Relaxed crystal structures

Li2Ni2C (P4/mmm), relaxed in r2SCAN:
{"group": "P4/mmm", "cell": {"a": 3.672, "c": 4.074}, "sites": [["Li", "1a", 0, 0, 0], ["Li", "1c", 0.5, 0.5, 0], ["Ni", "2e", 0, 0.5, 0.5], ["C", "1b", 0, 0, 0.5]]}
